Relaxed surfaces of Pd15AgSn4 (P4/mmm)

Miller indices refer to the conventional cell with roughly a = 4.0 Å, c = 20.1 Å. A slab's termination, or an adsorbate's site, needn't be the most stable one. Unless it was free, the lattice is the bulk crystal's, which may come from another functional.

A (115) slab (4 Ag, 60 Pd and 16 Sn atoms), relaxed in RPBE:
80
Lattice="5.7661 0 0 2.883 24.8498 0 0 0 21.5253" pbc="T T F"
Ag 5.766 21.496 7.186
Pd 2.883 1.606 7.263
Sn 5.766 1.617 7.256
Pd 1.443 4.093 7.269
Pd 4.323 4.093 7.269
Sn 2.883 6.585 7.264
Pd 5.766 6.586 7.278
Pd 1.439 9.077 7.291
Pd 4.327 9.077 7.291
Pd 2.883 11.578 7.288
Sn 5.766 11.574 7.293
Pd 4.327 14.072 7.323
Pd 7.205 14.072 7.323
Sn 2.883 16.567 7.303
Pd 5.766 16.558 7.263
Pd 4.311 18.994 7.293
Pd 7.221 18.994 7.293
Pd 2.883 21.502 7.303
Pd 4.302 24 7.271
Pd 7.23 24 7.271
Sn 5.766 24.731 9.524
Pd 1.45 2.42 9.589
Pd 4.316 2.42 9.589
Pd 2.883 4.914 9.6
Sn 5.766 4.907 9.552
Pd 1.439 7.406 9.606
Pd 4.327 7.406 9.606
Sn 2.883 9.909 9.572
Pd 5.766 9.887 9.621
Pd 1.44 12.385 9.617
Pd 4.326 12.385 9.617
Pd 2.883 14.846 9.622
Sn 5.766 14.952 9.626
Pd 4.314 17.342 9.592
Pd 7.218 17.342 9.592
Ag 2.883 19.826 9.605
Pd 5.766 19.847 9.588
Pd 4.336 22.306 9.596
Pd 7.197 22.306 9.596
Pd 2.883 24.794 9.613
Pd 1.44 0.758 11.908
Pd 4.326 0.758 11.908
Pd 5.766 3.256 11.904
Pd 1.439 5.737 11.919
Pd 4.327 5.737 11.919
Pd 2.883 8.229 11.926
Pd 1.45 10.723 11.936
Pd 4.316 10.723 11.936
Pd 5.766 13.198 11.913
Pd 4.314 15.687 11.93
Pd 7.219 15.687 11.93
Pd 2.883 18.146 11.937
Ag 5.766 18.167 11.92
Pd 4.335 20.651 11.933
Pd 7.197 20.651 11.933
Sn 2.883 23.041 11.9
Pd 5.766 23.147 11.903
Sn 2.883 3.234 11.953
Sn 5.766 8.236 11.973
Sn 2.883 13.262 12.001
Pd 2.883 1.565 14.237
Sn 5.766 1.569 14.232
Pd 1.439 4.066 14.234
Pd 4.327 4.066 14.234
Pd 5.766 6.557 14.248
Pd 5.766 16.491 14.223
Pd 4.338 18.999 14.233
Pd 7.194 18.999 14.233
Sn 5.766 21.426 14.222
Pd 4.322 23.921 14.202
Pd 7.21 23.921 14.202
Sn 2.883 6.558 14.261
Pd 1.443 9.05 14.257
Pd 4.323 9.05 14.257
Pd 2.883 11.537 14.263
Sn 5.766 11.526 14.269
Pd 4.347 13.992 14.254
Pd 7.185 13.992 14.254
Ag 2.883 16.496 14.339
Pd 2.883 21.434 14.263

A (115) slab with O added as an adsorbate (4 Ag, 1 O, 60 Pd and 16 Sn atoms), relaxed in RPBE with the first 40 atoms held:
81
Lattice="5.7661 0 0 2.883 24.8498 0 0 0 21.5253" pbc="T T F"
Ag 5.766 21.496 5.936
Pd 2.883 1.606 6.013
Sn 5.766 1.617 6.006
Pd 1.443 4.093 6.019
Pd 4.323 4.093 6.019
Sn 2.883 6.585 6.014
Pd 5.766 6.586 6.028
Pd 1.439 9.077 6.041
Pd 4.327 9.077 6.041
Pd 2.883 11.578 6.038
Sn 5.766 11.574 6.043
Pd 5.766 16.558 6.013
Pd 4.311 18.994 6.043
Pd 7.221 18.994 6.043
Pd 4.302 24 6.021
Pd 7.23 24 6.021
Pd 4.327 14.072 6.073
Pd 7.205 14.072 6.073
Sn 2.883 16.567 6.053
Pd 2.883 21.502 6.053
Pd 1.45 2.42 8.339
Pd 4.316 2.42 8.339
Pd 2.883 4.914 8.35
Sn 5.766 4.907 8.302
Sn 2.883 9.909 8.322
Pd 4.314 17.342 8.342
Pd 7.218 17.342 8.342
Pd 5.766 19.847 8.338
Pd 4.336 22.306 8.346
Pd 7.197 22.306 8.346
Sn 5.766 24.731 8.274
Pd 1.439 7.406 8.356
Pd 4.327 7.406 8.356
Pd 5.766 9.887 8.371
Pd 1.44 12.385 8.367
Pd 4.326 12.385 8.367
Pd 2.883 14.846 8.372
Sn 5.766 14.952 8.376
Ag 2.883 19.826 8.355
Pd 2.883 24.794 8.363
Pd 5.77 3.272 10.649
Sn 2.884 23.05 10.636
Pd 5.768 23.17 10.644
Pd 1.438 0.779 10.655
Pd 4.329 0.778 10.655
Sn 2.886 3.244 10.704
Pd 1.444 5.743 10.669
Pd 4.329 5.743 10.666
Pd 2.885 8.232 10.671
Sn 5.768 8.235 10.725
Pd 1.449 10.717 10.686
Pd 4.32 10.715 10.687
Sn 2.883 13.249 10.74
Pd 5.765 13.192 10.657
Pd 4.318 15.676 10.678
Pd 7.216 15.674 10.678
Pd 2.884 18.157 10.74
Ag 5.767 18.164 10.695
Pd 4.334 20.643 10.695
Pd 7.201 20.642 10.694
Sn 5.768 21.531 12.933
Pd 4.322 23.976 12.947
Pd 7.213 23.977 12.95
Pd 2.881 1.598 12.985
Sn 5.765 1.605 12.989
Pd 1.442 4.084 12.989
Pd 4.329 4.083 12.987
Sn 2.889 6.566 13.014
Pd 5.769 6.554 13
Pd 1.445 9.036 13.006
Pd 4.325 9.037 13.008
Pd 2.885 11.505 13.012
Sn 5.767 11.506 13.027
Pd 4.35 13.944 12.991
Pd 7.183 13.943 12.989
Pd 5.769 16.382 13.017
Pd 2.884 21.478 12.963
Ag 2.885 16.453 13.076
Pd 4.329 19.061 13.107
Pd 7.207 19.059 13.107
O 5.766 18.012 14.136

A (115) slab with O added as an adsorbate (4 Ag, 1 O, 60 Pd and 16 Sn atoms), relaxed in RPBE with the first 40 atoms held:
81
Lattice="5.7661 0 0 2.883 24.8498 0 0 0 21.5253" pbc="T T F"
Ag 5.766 21.496 5.936
Pd 2.883 1.606 6.013
Sn 5.766 1.617 6.006
Pd 1.443 4.093 6.019
Pd 4.323 4.093 6.019
Sn 2.883 6.585 6.014
Pd 5.766 6.586 6.028
Pd 1.439 9.077 6.041
Pd 4.327 9.077 6.041
Pd 2.883 11.578 6.038
Sn 5.766 11.574 6.043
Pd 5.766 16.558 6.013
Pd 4.311 18.994 6.043
Pd 7.221 18.994 6.043
Pd 4.302 24 6.021
Pd 7.23 24 6.021
Pd 4.327 14.072 6.073
Pd 7.205 14.072 6.073
Sn 2.883 16.567 6.053
Pd 2.883 21.502 6.053
Pd 1.45 2.42 8.339
Pd 4.316 2.42 8.339
Pd 2.883 4.914 8.35
Sn 5.766 4.907 8.302
Sn 2.883 9.909 8.322
Pd 4.314 17.342 8.342
Pd 7.218 17.342 8.342
Pd 5.766 19.847 8.338
Pd 4.336 22.306 8.346
Pd 7.197 22.306 8.346
Sn 5.766 24.731 8.274
Pd 1.439 7.406 8.356
Pd 4.327 7.406 8.356
Pd 5.766 9.887 8.371
Pd 1.44 12.385 8.367
Pd 4.326 12.385 8.367
Pd 2.883 14.846 8.372
Sn 5.766 14.952 8.376
Ag 2.883 19.826 8.355
Pd 2.883 24.794 8.363
Sn 2.884 23.051 10.643
Pd 1.44 0.766 10.657
Pd 4.329 0.767 10.658
Sn 2.886 3.231 10.704
Pd 5.769 3.262 10.652
Pd 1.445 5.733 10.67
Pd 4.327 5.732 10.667
Pd 2.886 8.217 10.675
Sn 5.769 8.216 10.722
Pd 1.453 10.7 10.669
Pd 4.319 10.697 10.669
Pd 5.766 13.176 10.716
Pd 4.33 15.674 10.682
Pd 7.204 15.672 10.682
Pd 2.884 18.151 10.678
Ag 5.767 18.171 10.666
Pd 4.338 20.667 10.675
Pd 7.197 20.666 10.674
Pd 5.768 23.162 10.655
Sn 2.886 13.274 10.756
Pd 2.884 1.575 12.99
Sn 5.767 1.577 12.991
Pd 1.441 4.064 12.987
Pd 4.331 4.064 12.986
Sn 2.888 6.536 13.019
Pd 5.769 6.542 13.002
Pd 1.456 9.018 13.002
Pd 4.318 9.018 13.004
Sn 5.771 11.42 13.006
Pd 2.889 11.522 12.957
Ag 2.884 16.543 13.049
Pd 5.769 16.589 13.029
Pd 4.348 19.048 12.957
Pd 7.188 19.048 12.957
Pd 2.886 21.47 12.999
Sn 5.77 21.461 12.974
Pd 4.325 23.947 12.953
Pd 7.213 23.948 12.955
Pd 4.352 13.948 13.118
Pd 7.196 13.941 13.115
O 5.779 14.986 14.198

A (115) slab with O added as an adsorbate (4 Ag, 1 O, 60 Pd and 16 Sn atoms), relaxed in RPBE with the first 40 atoms held:
81
Lattice="5.7661 0 0 2.883 24.8498 0 0 0 21.5253" pbc="T T F"
Ag 5.766 21.496 5.936
Pd 2.883 1.606 6.013
Sn 5.766 1.617 6.006
Pd 1.443 4.093 6.019
Pd 4.323 4.093 6.019
Sn 2.883 6.585 6.014
Pd 5.766 6.586 6.028
Pd 1.439 9.077 6.041
Pd 4.327 9.077 6.041
Pd 2.883 11.578 6.038
Sn 5.766 11.574 6.043
Pd 5.766 16.558 6.013
Pd 4.311 18.994 6.043
Pd 7.221 18.994 6.043
Pd 4.302 24 6.021
Pd 7.23 24 6.021
Pd 4.327 14.072 6.073
Pd 7.205 14.072 6.073
Sn 2.883 16.567 6.053
Pd 2.883 21.502 6.053
Pd 1.45 2.42 8.339
Pd 4.316 2.42 8.339
Pd 2.883 4.914 8.35
Sn 5.766 4.907 8.302
Sn 2.883 9.909 8.322
Pd 4.314 17.342 8.342
Pd 7.218 17.342 8.342
Pd 5.766 19.847 8.338
Pd 4.336 22.306 8.346
Pd 7.197 22.306 8.346
Sn 5.766 24.731 8.274
Pd 1.439 7.406 8.356
Pd 4.327 7.406 8.356
Pd 5.766 9.887 8.371
Pd 1.44 12.385 8.367
Pd 4.326 12.385 8.367
Pd 2.883 14.846 8.372
Sn 5.766 14.952 8.376
Ag 2.883 19.826 8.355
Pd 2.883 24.794 8.363
Pd 1.437 0.796 10.65
Pd 4.33 0.795 10.65
Pd 5.768 3.286 10.649
Sn 2.883 23.054 10.639
Pd 5.766 23.192 10.629
Sn 2.885 3.258 10.701
Pd 1.446 5.756 10.67
Pd 4.327 5.757 10.668
Pd 2.887 8.247 10.67
Sn 5.769 8.243 10.723
Pd 1.449 10.732 10.689
Pd 4.322 10.732 10.691
Sn 2.884 13.25 10.748
Pd 5.768 13.209 10.656
Pd 4.311 15.673 10.674
Pd 7.223 15.674 10.676
Pd 2.885 18.12 10.713
Ag 5.767 18.157 10.677
Pd 4.354 20.654 10.73
Pd 7.182 20.655 10.729
Pd 4.321 24.002 12.94
Pd 7.212 24.002 12.941
Pd 2.884 1.621 12.979
Sn 5.765 1.615 12.989
Pd 1.44 4.098 12.988
Pd 4.332 4.098 12.987
Sn 2.888 6.575 13.018
Pd 5.768 6.57 13.001
Pd 1.449 9.046 13.006
Pd 4.327 9.048 13.01
Pd 2.882 11.515 13.021
Sn 5.768 11.507 13.034
Pd 4.354 13.944 13.002
Pd 7.18 13.945 13.004
Pd 5.767 16.414 12.955
Pd 4.252 18.89 12.997
Pd 7.285 18.888 12.994
Pd 2.887 21.493 12.976
Sn 5.769 21.604 13.009
Ag 2.885 16.397 13.087
O 5.771 19.771 14.073

A (115) slab with CO added as an adsorbate (4 Ag, 1 C, 1 O, 60 Pd and 16 Sn atoms), relaxed in RPBE with the first 40 atoms held:
82
Lattice="5.7661 0 0 2.883 24.8498 0 0 0 21.5253" pbc="T T F"
Ag 5.766 21.496 5.936
Pd 2.883 1.606 6.013
Sn 5.766 1.617 6.006
Pd 1.443 4.093 6.019
Pd 4.323 4.093 6.019
Sn 2.883 6.585 6.014
Pd 5.766 6.586 6.028
Pd 1.439 9.077 6.041
Pd 4.327 9.077 6.041
Pd 2.883 11.578 6.038
Sn 5.766 11.574 6.043
Pd 5.766 16.558 6.013
Pd 4.311 18.994 6.043
Pd 7.221 18.994 6.043
Pd 4.302 24 6.021
Pd 7.23 24 6.021
Pd 4.327 14.072 6.073
Pd 7.205 14.072 6.073
Sn 2.883 16.567 6.053
Pd 2.883 21.502 6.053
Pd 1.45 2.42 8.339
Pd 4.316 2.42 8.339
Pd 2.883 4.914 8.35
Sn 5.766 4.907 8.302
Sn 2.883 9.909 8.322
Pd 4.314 17.342 8.342
Pd 7.218 17.342 8.342
Pd 5.766 19.847 8.338
Pd 4.336 22.306 8.346
Pd 7.197 22.306 8.346
Sn 5.766 24.731 8.274
Pd 1.439 7.406 8.356
Pd 4.327 7.406 8.356
Pd 5.766 9.887 8.371
Pd 1.44 12.385 8.367
Pd 4.326 12.385 8.367
Pd 2.883 14.846 8.372
Sn 5.766 14.952 8.376
Ag 2.883 19.826 8.355
Pd 2.883 24.794 8.363
Sn 2.882 23.041 10.645
Pd 1.439 0.762 10.657
Pd 4.328 0.761 10.657
Sn 2.886 3.235 10.703
Pd 5.77 3.261 10.651
Pd 1.445 5.741 10.67
Pd 4.329 5.74 10.667
Pd 2.888 8.236 10.675
Sn 5.77 8.237 10.722
Pd 1.465 10.735 10.694
Pd 4.308 10.733 10.697
Pd 5.766 13.193 10.706
Sn 2.884 13.261 10.734
Pd 4.319 15.661 10.689
Pd 7.214 15.66 10.689
Pd 2.884 18.138 10.681
Ag 5.766 18.159 10.666
Pd 4.338 20.651 10.679
Pd 7.197 20.652 10.68
Pd 5.766 23.15 10.652
Pd 4.322 23.927 12.947
Pd 7.212 23.927 12.949
Pd 2.882 1.564 12.984
Sn 5.765 1.571 12.988
Pd 1.443 4.063 12.983
Pd 4.332 4.063 12.98
Sn 2.888 6.545 13.014
Pd 5.767 6.552 12.997
Pd 1.457 9.04 13.001
Pd 4.32 9.042 13.007
Sn 5.769 11.469 12.998
Pd 5.767 16.473 12.953
Pd 4.345 19.011 12.975
Pd 7.188 19.011 12.973
Pd 2.886 21.443 13.004
Sn 5.768 21.435 12.973
Pd 2.883 11.555 13.134
Pd 4.32 13.979 13.111
Pd 7.21 13.978 13.112
Ag 2.883 16.539 13.077
C 2.883 13.281 14.463
O 2.884 13.266 15.648

A (115) slab with CO added as an adsorbate (4 Ag, 1 C, 1 O, 60 Pd and 16 Sn atoms), relaxed in RPBE with the first 40 atoms held:
82
Lattice="5.7661 0 0 2.883 24.8498 0 0 0 21.5253" pbc="T T F"
Ag 5.766 21.496 5.936
Pd 2.883 1.606 6.013
Sn 5.766 1.617 6.006
Pd 1.443 4.093 6.019
Pd 4.323 4.093 6.019
Sn 2.883 6.585 6.014
Pd 5.766 6.586 6.028
Pd 1.439 9.077 6.041
Pd 4.327 9.077 6.041
Pd 2.883 11.578 6.038
Sn 5.766 11.574 6.043
Pd 5.766 16.558 6.013
Pd 4.311 18.994 6.043
Pd 7.221 18.994 6.043
Pd 4.302 24 6.021
Pd 7.23 24 6.021
Pd 4.327 14.072 6.073
Pd 7.205 14.072 6.073
Sn 2.883 16.567 6.053
Pd 2.883 21.502 6.053
Pd 1.45 2.42 8.339
Pd 4.316 2.42 8.339
Pd 2.883 4.914 8.35
Sn 5.766 4.907 8.302
Sn 2.883 9.909 8.322
Pd 4.314 17.342 8.342
Pd 7.218 17.342 8.342
Pd 5.766 19.847 8.338
Pd 4.336 22.306 8.346
Pd 7.197 22.306 8.346
Sn 5.766 24.731 8.274
Pd 1.439 7.406 8.356
Pd 4.327 7.406 8.356
Pd 5.766 9.887 8.371
Pd 1.44 12.385 8.367
Pd 4.326 12.385 8.367
Pd 2.883 14.846 8.372
Sn 5.766 14.952 8.376
Ag 2.883 19.826 8.355
Pd 2.883 24.794 8.363
Sn 2.884 23.05 10.642
Pd 1.441 0.765 10.655
Pd 4.326 0.764 10.656
Sn 2.885 3.24 10.704
Pd 5.769 3.26 10.652
Pd 1.445 5.739 10.669
Pd 4.33 5.739 10.666
Pd 2.887 8.232 10.672
Sn 5.769 8.236 10.726
Pd 1.45 10.722 10.684
Pd 4.321 10.721 10.687
Pd 5.766 13.199 10.659
Sn 2.884 13.255 10.744
Pd 4.313 15.678 10.684
Pd 7.221 15.677 10.686
Pd 2.885 18.153 10.72
Ag 5.768 18.164 10.697
Pd 4.33 20.647 10.691
Pd 7.206 20.648 10.691
Pd 5.767 23.148 10.65
Pd 4.324 23.948 12.949
Pd 7.212 23.948 12.949
Pd 2.883 1.579 12.984
Sn 5.766 1.586 12.988
Pd 1.444 4.073 12.987
Pd 4.33 4.073 12.984
Sn 2.89 6.564 13.013
Pd 5.77 6.551 12.998
Pd 1.447 9.04 13.003
Pd 4.329 9.042 13.007
Pd 2.882 11.516 13.011
Sn 5.768 11.523 13.022
Pd 4.351 13.977 12.986
Pd 7.181 13.977 12.99
Pd 2.886 21.458 12.987
Sn 5.768 21.475 12.954
Ag 2.884 16.477 13.079
Pd 5.767 16.485 13.064
Pd 4.347 19.013 13.094
Pd 7.188 19.013 13.092
C 5.769 18.078 14.346
O 5.769 18.087 15.538

A (115) slab with N added as an adsorbate (4 Ag, 1 N, 60 Pd and 16 Sn atoms), relaxed in RPBE with the first 40 atoms held:
81
Lattice="5.7661 0 0 2.883 24.8498 0 0 0 21.5253" pbc="T T F"
Ag 5.766 21.496 5.936
Pd 2.883 1.606 6.013
Sn 5.766 1.617 6.006
Pd 1.443 4.093 6.019
Pd 4.323 4.093 6.019
Sn 2.883 6.585 6.014
Pd 5.766 6.586 6.028
Pd 1.439 9.077 6.041
Pd 4.327 9.077 6.041
Pd 2.883 11.578 6.038
Sn 5.766 11.574 6.043
Pd 5.766 16.558 6.013
Pd 4.311 18.994 6.043
Pd 7.221 18.994 6.043
Pd 4.302 24 6.021
Pd 7.23 24 6.021
Pd 4.327 14.072 6.073
Pd 7.205 14.072 6.073
Sn 2.883 16.567 6.053
Pd 2.883 21.502 6.053
Pd 1.45 2.42 8.339
Pd 4.316 2.42 8.339
Pd 2.883 4.914 8.35
Sn 5.766 4.907 8.302
Sn 2.883 9.909 8.322
Pd 4.314 17.342 8.342
Pd 7.218 17.342 8.342
Pd 5.766 19.847 8.338
Pd 4.336 22.306 8.346
Pd 7.197 22.306 8.346
Sn 5.766 24.731 8.274
Pd 1.439 7.406 8.356
Pd 4.327 7.406 8.356
Pd 5.766 9.887 8.371
Pd 1.44 12.385 8.367
Pd 4.326 12.385 8.367
Pd 2.883 14.846 8.372
Sn 5.766 14.952 8.376
Ag 2.883 19.826 8.355
Pd 2.883 24.794 8.363
Pd 5.771 3.279 10.649
Ag 5.767 18.167 10.648
Sn 2.885 23.043 10.64
Pd 5.769 23.185 10.634
Pd 1.437 0.786 10.656
Pd 4.333 0.787 10.657
Sn 2.887 3.246 10.708
Pd 1.445 5.747 10.67
Pd 4.33 5.746 10.666
Pd 2.886 8.234 10.67
Sn 5.768 8.235 10.726
Pd 1.449 10.719 10.686
Pd 4.322 10.718 10.688
Sn 2.883 13.248 10.742
Pd 5.765 13.198 10.67
Pd 4.31 15.677 10.68
Pd 7.222 15.676 10.681
Pd 2.885 18.151 10.743
Pd 4.338 20.652 10.716
Pd 7.2 20.651 10.715
Sn 5.771 21.577 12.932
Pd 4.318 23.982 12.944
Pd 7.22 23.983 12.948
Pd 2.883 1.601 12.992
Sn 5.766 1.618 12.992
Pd 1.443 4.086 12.996
Pd 4.328 4.085 12.993
Sn 2.889 6.565 13.013
Pd 5.769 6.551 13.006
Pd 1.445 9.028 13.009
Pd 4.327 9.029 13.012
Pd 2.885 11.483 13.013
Sn 5.768 11.495 13.033
Pd 4.343 13.926 13.014
Pd 7.191 13.926 13.016
Pd 5.766 16.375 13.008
Pd 2.886 21.456 13.023
Ag 2.884 16.42 13.092
Pd 4.342 19.001 13.076
Pd 7.195 19 13.074
N 5.769 18.012 13.91

A (115) slab with N added as an adsorbate (4 Ag, 1 N, 60 Pd and 16 Sn atoms), relaxed in RPBE with the first 40 atoms held:
81
Lattice="5.7661 0 0 2.883 24.8498 0 0 0 21.5253" pbc="T T F"
Ag 5.766 21.496 5.936
Pd 2.883 1.606 6.013
Sn 5.766 1.617 6.006
Pd 1.443 4.093 6.019
Pd 4.323 4.093 6.019
Sn 2.883 6.585 6.014
Pd 5.766 6.586 6.028
Pd 1.439 9.077 6.041
Pd 4.327 9.077 6.041
Pd 2.883 11.578 6.038
Sn 5.766 11.574 6.043
Pd 5.766 16.558 6.013
Pd 4.311 18.994 6.043
Pd 7.221 18.994 6.043
Pd 4.302 24 6.021
Pd 7.23 24 6.021
Pd 4.327 14.072 6.073
Pd 7.205 14.072 6.073
Sn 2.883 16.567 6.053
Pd 2.883 21.502 6.053
Pd 1.45 2.42 8.339
Pd 4.316 2.42 8.339
Pd 2.883 4.914 8.35
Sn 5.766 4.907 8.302
Sn 2.883 9.909 8.322
Pd 4.314 17.342 8.342
Pd 7.218 17.342 8.342
Pd 5.766 19.847 8.338
Pd 4.336 22.306 8.346
Pd 7.197 22.306 8.346
Sn 5.766 24.731 8.274
Pd 1.439 7.406 8.356
Pd 4.327 7.406 8.356
Pd 5.766 9.887 8.371
Pd 1.44 12.385 8.367
Pd 4.326 12.385 8.367
Pd 2.883 14.846 8.372
Sn 5.766 14.952 8.376
Ag 2.883 19.826 8.355
Pd 2.883 24.794 8.363
Sn 2.884 23.045 10.645
Pd 1.439 0.761 10.656
Pd 4.329 0.761 10.657
Sn 2.886 3.227 10.705
Pd 5.77 3.256 10.653
Pd 1.445 5.727 10.668
Pd 4.328 5.726 10.665
Pd 2.887 8.21 10.677
Sn 5.769 8.21 10.727
Pd 1.455 10.692 10.67
Pd 4.317 10.691 10.672
Pd 5.767 13.164 10.735
Sn 2.884 13.262 10.737
Pd 4.323 15.657 10.681
Pd 7.211 15.656 10.682
Pd 2.883 18.135 10.686
Ag 5.767 18.167 10.663
Pd 4.336 20.657 10.676
Pd 7.198 20.656 10.676
Pd 5.768 23.154 10.653
Pd 2.884 1.568 12.987
Sn 5.767 1.568 12.992
Pd 1.441 4.06 12.986
Pd 4.332 4.059 12.985
Sn 2.889 6.533 13.018
Pd 5.77 6.541 13.002
Pd 1.457 9.021 13.007
Pd 4.319 9.022 13.01
Sn 5.771 11.408 13.009
Pd 2.888 11.561 12.955
Pd 5.769 16.546 13.028
Pd 4.339 19.023 12.968
Pd 7.197 19.024 12.968
Sn 5.769 21.439 12.967
Pd 2.886 21.463 12.995
Pd 4.327 23.938 12.95
Pd 7.21 23.938 12.954
Ag 2.885 16.536 13.073
Pd 4.369 13.987 13.193
Pd 7.173 13.982 13.195
N 5.773 14.998 14.088

A (115) slab with H added as an adsorbate (4 Ag, 1 H, 60 Pd and 16 Sn atoms), relaxed in RPBE with the first 40 atoms held:
81
Lattice="5.7661 0 0 2.883 24.8498 0 0 0 21.5253" pbc="T T F"
Ag 5.766 21.496 5.936
Pd 2.883 1.606 6.013
Sn 5.766 1.617 6.006
Pd 1.443 4.093 6.019
Pd 4.323 4.093 6.019
Sn 2.883 6.585 6.014
Pd 5.766 6.586 6.028
Pd 1.439 9.077 6.041
Pd 4.327 9.077 6.041
Pd 2.883 11.578 6.038
Sn 5.766 11.574 6.043
Pd 5.766 16.558 6.013
Pd 4.311 18.994 6.043
Pd 7.221 18.994 6.043
Pd 4.302 24 6.021
Pd 7.23 24 6.021
Pd 4.327 14.072 6.073
Pd 7.205 14.072 6.073
Sn 2.883 16.567 6.053
Pd 2.883 21.502 6.053
Pd 1.45 2.42 8.339
Pd 4.316 2.42 8.339
Pd 2.883 4.914 8.35
Sn 5.766 4.907 8.302
Sn 2.883 9.909 8.322
Pd 4.314 17.342 8.342
Pd 7.218 17.342 8.342
Pd 5.766 19.847 8.338
Pd 4.336 22.306 8.346
Pd 7.197 22.306 8.346
Sn 5.766 24.731 8.274
Pd 1.439 7.406 8.356
Pd 4.327 7.406 8.356
Pd 5.766 9.887 8.371
Pd 1.44 12.385 8.367
Pd 4.326 12.385 8.367
Pd 2.883 14.846 8.372
Sn 5.766 14.952 8.376
Ag 2.883 19.826 8.355
Pd 2.883 24.794 8.363
Pd 5.769 3.263 10.649
Sn 2.884 23.047 10.648
Pd 1.439 0.765 10.655
Pd 4.328 0.765 10.654
Sn 2.885 3.237 10.702
Pd 1.445 5.74 10.665
Pd 4.329 5.74 10.663
Pd 2.887 8.233 10.671
Sn 5.77 8.242 10.726
Pd 1.451 10.725 10.682
Pd 4.32 10.723 10.685
Pd 5.766 13.199 10.66
Sn 2.884 13.265 10.75
Pd 4.315 15.679 10.679
Pd 7.22 15.678 10.682
Pd 2.885 18.145 10.699
Ag 5.767 18.169 10.691
Pd 4.335 20.654 10.679
Pd 7.202 20.655 10.679
Pd 5.767 23.152 10.657
Pd 2.884 1.582 12.983
Sn 5.765 1.582 12.985
Pd 1.442 4.075 12.983
Pd 4.331 4.076 12.981
Sn 2.89 6.57 13.01
Pd 5.77 6.553 12.992
Pd 1.447 9.046 13.002
Pd 4.329 9.047 13.007
Pd 2.881 11.518 13.011
Sn 5.766 11.538 13.02
Pd 4.351 13.984 12.992
Pd 7.181 13.984 12.996
Pd 5.767 16.453 13.008
Pd 4.316 19.034 13.021
Pd 7.22 19.033 13.019
Sn 5.77 21.436 12.975
Pd 2.886 21.469 12.982
Pd 4.329 23.948 12.951
Pd 7.207 23.949 12.951
Ag 2.883 16.492 13.088
H 5.767 18.112 13.614

A (115) slab with OH added as an adsorbate (4 Ag, 1 H, 1 O, 60 Pd and 16 Sn atoms), relaxed in RPBE with the first 40 atoms held:
82
Lattice="5.7661 0 0 2.883 24.8498 0 0 0 21.5253" pbc="T T F"
Ag 5.766 21.496 5.936
Pd 2.883 1.606 6.013
Sn 5.766 1.617 6.006
Pd 1.443 4.093 6.019
Pd 4.323 4.093 6.019
Sn 2.883 6.585 6.014
Pd 5.766 6.586 6.028
Pd 1.439 9.077 6.041
Pd 4.327 9.077 6.041
Pd 2.883 11.578 6.038
Sn 5.766 11.574 6.043
Pd 5.766 16.558 6.013
Pd 4.311 18.994 6.043
Pd 7.221 18.994 6.043
Pd 4.302 24 6.021
Pd 7.23 24 6.021
Pd 4.327 14.072 6.073
Pd 7.205 14.072 6.073
Sn 2.883 16.567 6.053
Pd 2.883 21.502 6.053
Pd 1.45 2.42 8.339
Pd 4.316 2.42 8.339
Pd 2.883 4.914 8.35
Sn 5.766 4.907 8.302
Sn 2.883 9.909 8.322
Pd 4.314 17.342 8.342
Pd 7.218 17.342 8.342
Pd 5.766 19.847 8.338
Pd 4.336 22.306 8.346
Pd 7.197 22.306 8.346
Sn 5.766 24.731 8.274
Pd 1.439 7.406 8.356
Pd 4.327 7.406 8.356
Pd 5.766 9.887 8.371
Pd 1.44 12.385 8.367
Pd 4.326 12.385 8.367
Pd 2.883 14.846 8.372
Sn 5.766 14.952 8.376
Ag 2.883 19.826 8.355
Pd 2.883 24.794 8.363
Sn 2.885 23.056 10.643
Pd 1.438 0.766 10.657
Pd 4.324 0.767 10.655
Sn 2.885 3.242 10.704
Pd 5.768 3.264 10.653
Pd 1.444 5.74 10.667
Pd 4.329 5.742 10.666
Pd 2.887 8.233 10.674
Sn 5.773 8.239 10.726
Pd 1.453 10.722 10.684
Pd 4.324 10.719 10.684
Pd 5.769 13.195 10.659
Sn 2.892 13.258 10.747
Pd 4.333 15.678 10.673
Pd 7.205 15.685 10.693
Pd 2.9 18.152 10.69
Ag 5.771 18.163 10.697
Pd 4.33 20.632 10.708
Pd 7.196 20.66 10.672
Pd 5.76 23.151 10.656
Pd 2.882 1.592 12.985
Sn 5.766 1.595 12.986
Pd 1.441 4.082 12.99
Pd 4.331 4.083 12.986
Sn 2.886 6.568 13.013
Pd 5.77 6.562 12.997
Pd 1.456 9.05 13.01
Pd 4.333 9.051 13.008
Pd 2.885 11.53 13.011
Sn 5.77 11.522 13.027
Pd 4.364 13.971 12.999
Pd 7.191 13.977 12.989
Ag 2.879 16.466 13.016
Pd 5.803 16.473 13.046
Pd 7.276 19.051 12.951
Pd 2.892 21.5 12.982
Sn 5.792 21.475 12.968
Pd 4.332 23.961 12.958
Pd 7.213 23.966 12.955
Pd 4.389 19.094 13.082
O 5.069 17.724 14.651
H 4.346 17.318 15.16
